Relaxed surfaces of HfBi (P4/nmm)

Miller indices refer to the conventional cell with roughly a = 3.8 Å, c = 7.1 Å. A slab's termination, or an adsorbate's site, needn't be the most stable one. Unless it was free, the lattice is the bulk crystal's, which may come from another functional.

A (001) slab (4 Bi and 4 Hf atoms), relaxed in r2SCAN+rVV10:
8
Lattice="3.788 0 0 0 3.788 0 0 0 26.7291" pbc="T T F"
Bi 2.841 2.841 7.487
Hf 0.947 0.947 8.867
Hf 2.841 2.841 10.577
Bi 0.947 0.947 11.952
Bi 2.841 2.841 14.777
Hf 0.947 0.947 16.152
Hf 2.841 2.841 17.862
Bi 0.947 0.947 19.242
